Relaxed structures: P63/mcm Nb5N6(0001) on Fm-3m SrSe(100)

5 cells of Nb5N6(0001) on 6 of SrSe(100), with [1-100] along [011]; the film is strained by +2.0% and −1.8% in the plane and +0.1% along its normal. The learned potential PET-MAD placed the film on the substrate, for up to three pairs of terminations. DFT then relaxed up to 6 Å on each side of the interface, with the rest of the substrate held and the rest of the film rigid, and the same atoms of each slab alone.

The interface (90 N, 75 Nb, 36 Se and 36 Sr atoms), relaxed in r2SCAN+rVV10:
237
Lattice="-8.8405 0 0 -4.4203 -13.2608 0 0 0 46.08" pbc="T T F"
Se -8.84 -13.257 6.61
Se -4.42 -13.257 6.61
Se -8.84 -8.836 6.61
Se -4.42 -8.836 6.61
Se -8.84 -4.416 6.61
Se -4.42 -4.416 6.61
Sr -11.049 -11.047 6.691
Sr -6.629 -11.047 6.691
Sr -6.629 -6.627 6.691
Sr -2.209 -6.627 6.691
Sr -6.629 -2.206 6.691
Sr -2.209 -2.206 6.691
Sr -13.256 -13.256 9.729
Sr -8.835 -13.256 9.729
Sr -8.835 -8.836 9.729
Sr -4.415 -8.836 9.729
Sr -8.835 -4.415 9.729
Sr -4.415 -4.415 9.729
Se -11.05 -11.047 9.754
Se -6.63 -11.047 9.754
Se -6.63 -6.627 9.754
Se -2.21 -6.627 9.754
Se -6.63 -2.207 9.754
Se -2.21 -2.207 9.754
Sr -11.051 -11.051 12.865
Sr -6.63 -11.051 12.865
Se -8.841 -8.841 12.865
Se -4.42 -8.841 12.865
Sr -6.63 -6.63 12.865
Sr -2.21 -6.63 12.865
Se -8.841 -4.42 12.865
Se -4.42 -4.42 12.865
Sr -6.63 -2.21 12.865
Sr -2.21 -2.21 12.865
Se -4.42 0 12.865
Se 0 0 12.865
Se -11.051 -11.051 15.99
Se -6.63 -11.051 15.99
Sr -8.841 -8.841 15.99
Sr -4.42 -8.841 15.99
Se -6.63 -6.63 15.99
Se -2.21 -6.63 15.99
Sr -8.841 -4.42 15.99
Sr -4.42 -4.42 15.99
Se -6.63 -2.21 15.99
Se -2.21 -2.21 15.99
Sr -4.42 0 15.99
Sr 0 0 15.99
Sr -6.632 -6.665 19.009
Sr -6.633 -2.216 18.995
Sr -11.051 -11.054 19.089
Sr -6.631 -11.072 19.093
Se -8.82 -4.439 19.103
Se -4.443 -4.44 19.103
Sr -2.21 -2.247 19.144
Se -8.842 -0.021 19.142
Se -4.421 -0.023 19.143
Se -8.849 -8.853 19.171
Se -4.413 -8.852 19.168
Sr -2.211 -6.622 19.152
Se -6.634 -6.678 22.043
Se -6.638 -2.207 22.021
Se -6.633 -11.158 22.185
Se -11.05 -11.04 22.189
Sr -8.744 -4.426 22.169
Sr -4.528 -4.419 22.164
Sr -8.822 -0.074 22.239
Sr -4.443 -0.084 22.237
Sr -8.814 -8.869 22.309
Sr -4.446 -8.853 22.302
Se -2.212 -2.381 22.319
Se -2.215 -6.469 22.358
Nb -6.638 -12.333 24.609
Nb -11.065 -9.887 24.611
Nb -6.642 -7.043 24.606
Nb -2.221 -4.549 24.571
Nb -6.646 -1.867 24.595
N -9.602 -8.944 25.448
N -5.174 -11.56 25.537
N -8.095 -11.532 25.535
N -3.672 -8.921 25.45
N -6.655 -8.78 25.484
N -8.093 -6.22 25.526
N -5.178 -6.246 25.524
N -9.614 -3.655 25.473
N -3.66 -3.631 25.469
N -6.658 -3.549 25.534
N -5.184 -0.966 25.457
N -8.091 -0.944 25.465
N -2.235 -0.805 25.515
N -11.079 -11.544 25.59
N -2.236 -6.199 25.584
Nb -11.044 -13.256 26.841
Nb -8.18 -8.01 26.848
Nb -5.122 -8.036 26.846
Nb -11.047 -7.939 26.821
Nb -5.12 -2.74 26.844
Nb -2.209 -2.624 26.809
Nb -9.554 -10.699 26.872
Nb -3.75 -10.662 26.884
Nb -6.626 -10.565 26.872
Nb -9.558 -5.389 26.872
Nb -3.742 -5.35 26.876
Nb -6.624 -5.279 26.88
Nb -8.184 -2.712 26.857
Nb -0.708 -0.081 26.857
Nb -3.751 -0.048 26.855
N -5.183 -11.581 28.193
N -11.075 -11.517 28.2
N -8.085 -11.53 28.192
N -9.607 -8.939 28.164
N -3.656 -8.873 28.167
N -6.651 -8.848 28.165
N -5.177 -6.285 28.184
N -8.089 -6.232 28.191
N -2.235 -6.21 28.197
N -9.611 -3.624 28.171
N -3.654 -3.564 28.168
N -6.651 -3.548 28.179
N -5.18 -0.992 28.16
N -8.081 -0.929 28.172
N -2.235 -0.904 28.164
Nb -6.667 -12.444 29.411
Nb -11.079 -9.781 29.424
Nb -6.67 -7.145 29.407
Nb -2.238 -4.476 29.42
Nb -6.664 -1.839 29.411
Nb -12.51 -12.435 29.466
Nb -8.087 -9.772 29.461
Nb -3.671 -7.129 29.46
Nb -8.089 -4.47 29.465
Nb -3.666 -1.82 29.452
N -6.674 -10.698 30.702
N -3.67 -10.687 30.702
N -9.582 -10.614 30.708
N -11.095 -8.046 30.702
N -8.09 -8.035 30.702
N -5.162 -7.962 30.708
N -6.674 -5.394 30.702
N -3.67 -5.383 30.702
N -9.582 -5.31 30.708
N -8.09 -2.731 30.702
N -5.162 -2.658 30.708
N -2.254 -2.742 30.702
N -6.674 -0.09 30.702
N -3.67 -0.079 30.702
N -0.742 -0.006 30.708
Nb -11.024 -11.581 32.035
Nb -8.149 -11.573 32.033
Nb -5.173 -11.507 32.034
Nb -9.593 -8.855 32.034
Nb -6.604 -8.929 32.035
Nb -3.728 -8.921 32.033
Nb -8.149 -6.269 32.033
Nb -2.183 -6.277 32.035
Nb -5.173 -6.203 32.034
Nb -9.593 -3.551 32.034
Nb -6.604 -3.625 32.035
Nb -3.728 -3.616 32.033
Nb -8.149 -0.964 32.033
Nb -2.183 -0.973 32.035
Nb -5.173 -0.899 32.034
N -6.677 -10.701 33.366
N -3.668 -10.687 33.365
N -9.581 -10.612 33.361
N -11.097 -8.049 33.366
N -8.088 -8.035 33.365
N -5.16 -7.96 33.361
N -6.677 -5.397 33.366
N -3.668 -5.383 33.365
N -9.581 -5.308 33.361
N -8.088 -2.731 33.365
N -5.16 -2.655 33.361
N -2.256 -2.745 33.366
N -6.677 -0.093 33.366
N -3.668 -0.079 33.365
N -0.74 -0.003 33.361
Nb -12.521 -12.424 34.643
Nb -6.651 -12.433 34.637
Nb -11.071 -9.781 34.637
Nb -8.1 -9.772 34.643
Nb -6.651 -7.129 34.637
Nb -3.68 -7.12 34.643
Nb -8.1 -4.468 34.643
Nb -2.231 -4.476 34.637
Nb -6.651 -1.824 34.637
Nb -3.68 -1.816 34.643
N -5.178 -11.574 35.918
N -11.071 -11.51 35.911
N -8.078 -11.519 35.91
N -9.599 -8.922 35.918
N -6.651 -8.858 35.911
N -3.658 -8.867 35.91
N -5.178 -6.27 35.918
N -8.078 -6.215 35.91
N -2.231 -6.206 35.911
N -9.599 -3.618 35.918
N -6.651 -3.554 35.911
N -3.658 -3.563 35.91
N -5.178 -0.966 35.918
N -8.078 -0.911 35.91
N -2.231 -0.901 35.911
Nb -11.043 -13.242 37.234
Nb -9.55 -10.689 37.223
Nb -3.738 -10.663 37.223
Nb -6.622 -10.59 37.234
Nb -8.158 -8.011 37.223
Nb -5.13 -8.037 37.223
Nb -11.043 -7.938 37.234
Nb -9.55 -5.384 37.223
Nb -3.738 -5.359 37.223
Nb -6.622 -5.285 37.234
Nb -8.158 -2.706 37.223
Nb -5.13 -2.732 37.223
Nb -2.202 -2.633 37.234
Nb -3.738 -0.054 37.223
Nb -0.709 -0.08 37.223
N -8.065 -11.558 38.577
N -5.203 -11.574 38.578
N -11.072 -11.462 38.581
N -9.623 -8.921 38.578
N -3.644 -8.906 38.577
N -6.652 -8.81 38.581
N -8.065 -6.254 38.577
N -5.203 -6.269 38.578
N -2.231 -6.158 38.581
N -9.623 -3.617 38.578
N -3.644 -3.602 38.577
N -6.652 -3.506 38.581
N -5.203 -0.965 38.578
N -8.065 -0.949 38.577
N -2.231 -0.853 38.581
Nb -6.638 -12.422 39.471
Nb -11.058 -9.77 39.471
Nb -6.638 -7.118 39.471
Nb -2.217 -4.466 39.471
Nb -6.638 -1.813 39.471

The strained slab of P63/mcm Nb5N6(0001) alone (90 N and 75 Nb atoms), relaxed in r2SCAN+rVV10:
165
Lattice="-8.8405 0 0 -4.4203 -13.2608 0 0 0 28" pbc="T T F"
Nb -6.644 -12.448 6.563
Nb -11.065 -9.796 6.563
Nb -6.644 -7.144 6.563
Nb -2.224 -4.492 6.563
Nb -6.644 -1.84 6.563
N -8.073 -11.577 7.479
N -5.201 -11.604 7.479
N -11.078 -11.487 7.479
N -9.622 -8.952 7.479
N -3.652 -8.925 7.479
N -6.658 -8.835 7.479
N -8.073 -6.273 7.479
N -5.201 -6.3 7.479
N -2.237 -6.183 7.479
N -9.622 -3.648 7.479
N -3.652 -3.621 7.479
N -6.658 -3.53 7.479
N -8.073 -0.969 7.479
N -5.201 -0.996 7.479
N -2.237 -0.878 7.479
Nb -11.047 -13.259 8.817
Nb -9.549 -10.72 8.82
Nb -3.758 -10.686 8.828
Nb -6.627 -10.607 8.817
Nb -5.129 -8.068 8.82
Nb -11.047 -7.955 8.817
Nb -8.179 -8.034 8.828
Nb -9.549 -5.416 8.82
Nb -3.758 -5.382 8.828
Nb -6.627 -5.302 8.817
Nb -5.129 -2.764 8.82
Nb -8.179 -2.73 8.828
Nb -2.207 -2.65 8.817
Nb -3.758 -0.078 8.828
Nb -0.708 -0.112 8.82
N -8.084 -11.556 10.149
N -5.185 -11.617 10.145
N -11.074 -11.535 10.137
N -9.605 -8.965 10.145
N -6.653 -8.883 10.137
N -3.664 -8.903 10.149
N -8.084 -6.251 10.149
N -5.185 -6.313 10.145
N -2.233 -6.23 10.137
N -9.605 -3.661 10.145
N -6.653 -3.578 10.137
N -3.664 -3.599 10.149
N -5.185 -1.009 10.145
N -8.084 -0.947 10.149
N -2.233 -0.926 10.137
Nb -12.503 -12.451 11.432
Nb -6.67 -12.476 11.375
Nb -11.09 -9.824 11.375
Nb -8.083 -9.799 11.432
Nb -6.67 -7.171 11.375
Nb -3.662 -7.147 11.432
Nb -8.083 -4.495 11.432
Nb -2.249 -4.519 11.375
Nb -6.67 -1.867 11.375
Nb -3.662 -1.843 11.432
N -6.677 -10.722 12.668
N -3.673 -10.71 12.668
N -9.585 -10.637 12.674
N -11.098 -8.069 12.668
N -8.093 -8.058 12.668
N -5.165 -7.985 12.674
N -6.677 -5.417 12.668
N -3.673 -5.406 12.668
N -9.585 -5.333 12.674
N -8.093 -2.754 12.668
N -2.257 -2.765 12.668
N -5.165 -2.681 12.674
N -6.677 -0.113 12.668
N -3.673 -0.102 12.668
N -0.745 -0.029 12.674
Nb -11.027 -11.604 14.001
Nb -8.152 -11.596 13.999
Nb -5.175 -11.53 14
Nb -6.606 -8.952 14.001
Nb -9.596 -8.878 14
Nb -3.731 -8.944 13.999
Nb -8.152 -6.292 13.999
Nb -2.186 -6.3 14.001
Nb -5.175 -6.226 14
Nb -9.596 -3.574 14
Nb -6.606 -3.648 14.001
Nb -3.731 -3.639 13.999
Nb -8.152 -0.987 13.999
Nb -2.186 -0.996 14.001
Nb -5.175 -0.922 14
N -6.679 -10.724 15.332
N -3.671 -10.71 15.331
N -9.584 -10.635 15.327
N -11.1 -8.072 15.332
N -8.091 -8.058 15.331
N -5.163 -7.983 15.327
N -6.679 -5.42 15.332
N -3.671 -5.406 15.331
N -9.584 -5.331 15.327
N -8.091 -2.754 15.331
N -2.259 -2.768 15.332
N -5.163 -2.679 15.327
N -6.679 -0.116 15.332
N -3.671 -0.102 15.331
N -0.743 -0.026 15.327
Nb -6.654 -12.456 16.603
Nb -12.524 -12.448 16.609
Nb -11.074 -9.804 16.603
Nb -8.103 -9.796 16.609
Nb -6.654 -7.152 16.603
Nb -3.683 -7.143 16.609
Nb -8.103 -4.491 16.609
Nb -2.234 -4.5 16.603
Nb -6.654 -1.848 16.603
Nb -3.683 -1.839 16.609
N -5.181 -11.597 17.884
N -11.074 -11.533 17.877
N -8.081 -11.542 17.876
N -9.601 -8.945 17.884
N -6.654 -8.881 17.877
N -3.66 -8.89 17.876
N -5.181 -6.293 17.884
N -8.081 -6.238 17.876
N -2.234 -6.229 17.877
N -9.601 -3.641 17.884
N -6.654 -3.577 17.877
N -3.66 -3.586 17.876
N -5.181 -0.989 17.884
N -8.081 -0.934 17.876
N -2.234 -0.925 17.877
Nb -9.553 -10.712 19.189
Nb -3.741 -10.686 19.189
Nb -6.625 -10.613 19.2
Nb -5.132 -8.06 19.189
Nb -11.046 -7.961 19.2
Nb -8.161 -8.034 19.189
Nb -9.553 -5.408 19.189
Nb -3.741 -5.382 19.189
Nb -6.625 -5.309 19.2
Nb -5.132 -2.756 19.189
Nb -8.161 -2.73 19.189
Nb -2.205 -2.656 19.2
Nb -3.741 -0.077 19.189
Nb -0.712 -0.103 19.189
Nb -6.625 -0.004 19.2
N -8.068 -11.581 20.542
N -5.205 -11.597 20.544
N -11.075 -11.485 20.547
N -9.626 -8.945 20.544
N -3.647 -8.929 20.542
N -6.654 -8.833 20.547
N -8.068 -6.277 20.542
N -5.205 -6.293 20.544
N -2.234 -6.181 20.547
N -9.626 -3.64 20.544
N -3.647 -3.625 20.542
N -6.654 -3.529 20.547
N -8.068 -0.972 20.542
N -5.205 -0.988 20.544
N -2.234 -0.877 20.547
Nb -6.641 -12.445 21.437
Nb -11.061 -9.793 21.437
Nb -6.641 -7.141 21.437
Nb -2.22 -4.489 21.437
Nb -6.641 -1.837 21.437
